Relaxed point defects in K4CrFeO8 (P21/m)

Each is one defect in a periodic cell, named by the atoms that it adds and removes. Nearby atoms may have rearranged, and its site needn't be the most stable one. Unless it was free, the lattice is the bulk crystal's, which may come from another functional.

One O vacancy (Cr8Fe8K32O63), relaxed in r2SCAN+U:
111
Lattice="-7.6377 0 10.3092 0.0069 0 20.6234 15.2789 11.6369 -10.3066" pbc="T T T"
Cr 9.405 7.267 -5.95
O 13.04 10.15 -5.96
K 10.204 10.173 -4.186
O 12.907 11.506 -3.665
K 7.483 7.29 -3.159
O 9.057 8.831 -1.571
O 9.115 11.502 -1.567
O 11.315 10.106 -0.92
O 3.712 4.324 -0.838
O 6.087 7.279 -0.777
Fe 9.687 10.153 -0.83
O 9.155 10.152 0.728
Fe 5.574 7.271 0.787
K 1.291 1.429 0.89
K 8.86 7.272 0.867
O 6.189 5.933 1.511
O 6.176 8.606 1.525
K 3.945 4.363 2.04
K 11.512 10.183 2.021
K 7.772 10.165 3.111
O 2.345 2.77 3.616
O 2.323 5.914 3.619
O 9.998 8.605 3.629
K 5.083 7.274 4.204
O 0.1 1.486 4.326
O 7.765 7.271 4.287
O 13.085 10.276 4.302
Cr 1.735 1.455 4.387
O 5.364 4.412 4.4
Cr 9.4 7.268 4.369
O 2.256 7.251 5.929
Cr 5.883 10.168 5.92
O -0.125 4.416 6.001
O 7.515 10.181 6.021
K 2.557 4.361 6.087
K 10.198 10.197 6.099
O -2.308 3.037 6.742
O 5.315 5.705 6.733
O 5.294 8.832 6.671
O 12.933 11.525 6.664
K -0.135 1.426 7.222
K 7.525 7.252 7.186
K -3.877 1.412 8.31
K 3.708 7.273 8.287
O 1.483 3.052 8.744
O 9.185 11.497 8.699
O 1.457 5.723 8.758
O 9.076 8.834 8.811
K 6.4 10.105 9.275
K -1.216 4.376 9.443
O 3.701 4.407 9.432
Fe 2.069 4.391 9.492
O 11.341 10.107 9.473
Fe 9.709 10.177 9.513
O 6.106 7.252 9.566
O -1.354 1.14 9.658
Fe -2.129 1.587 11.049
O 1.532 4.38 11.047
K 1.205 1.512 11.11
Fe 5.587 7.331 11.126
O 9.148 10.259 11.061
O 3.957 7.326 11.208
K 8.882 7.25 11.178
O -3.679 1.134 11.351
O 6.186 8.713 11.788
O 6.191 6.031 11.925
O -1.375 2.652 12.053
K 3.921 4.363 12.343
K 11.579 10.194 12.327
K 0.12 4.365 13.435
K 7.859 10.13 13.475
O 2.307 2.758 13.904
O 2.357 5.928 13.94
O 10.048 8.589 13.937
O -5.342 0.091 13.979
K -2.576 1.526 14.487
K 5.078 7.263 14.513
O 0.136 1.342 14.633
O 7.778 7.327 14.585
Cr 1.769 1.419 14.687
O 5.36 4.323 14.71
O 2.254 7.268 16.247
Cr 5.885 10.205 16.199
O -5.389 1.475 16.259
Cr -1.751 4.377 16.269
O -0.115 4.363 16.321
O 7.515 10.157 16.333
K 2.566 4.349 16.4
O 5.237 8.853 16.869
O -2.343 3.029 16.991
O 5.275 5.711 16.989
K -0.116 1.457 17.493
K -3.903 1.473 18.58
K 3.711 7.298 18.58
O 1.491 3.008 19.086
O 1.505 5.682 19.068
Fe 2.086 4.345 19.824
K -1.214 4.378 19.772
K 6.42 10.193 19.75
O -1.516 1.46 19.863
Fe -2.048 1.465 21.42
O 1.535 4.362 21.375
O -3.681 1.453 21.48
O 3.951 7.256 21.503
O -1.445 0.136 22.169
O -1.468 2.815 22.152
K 0.123 4.339 23.751
O -5.232 0.08 24.291
K -2.562 1.449 24.845
O -5.355 1.48 26.559
Cr -1.752 4.368 26.579
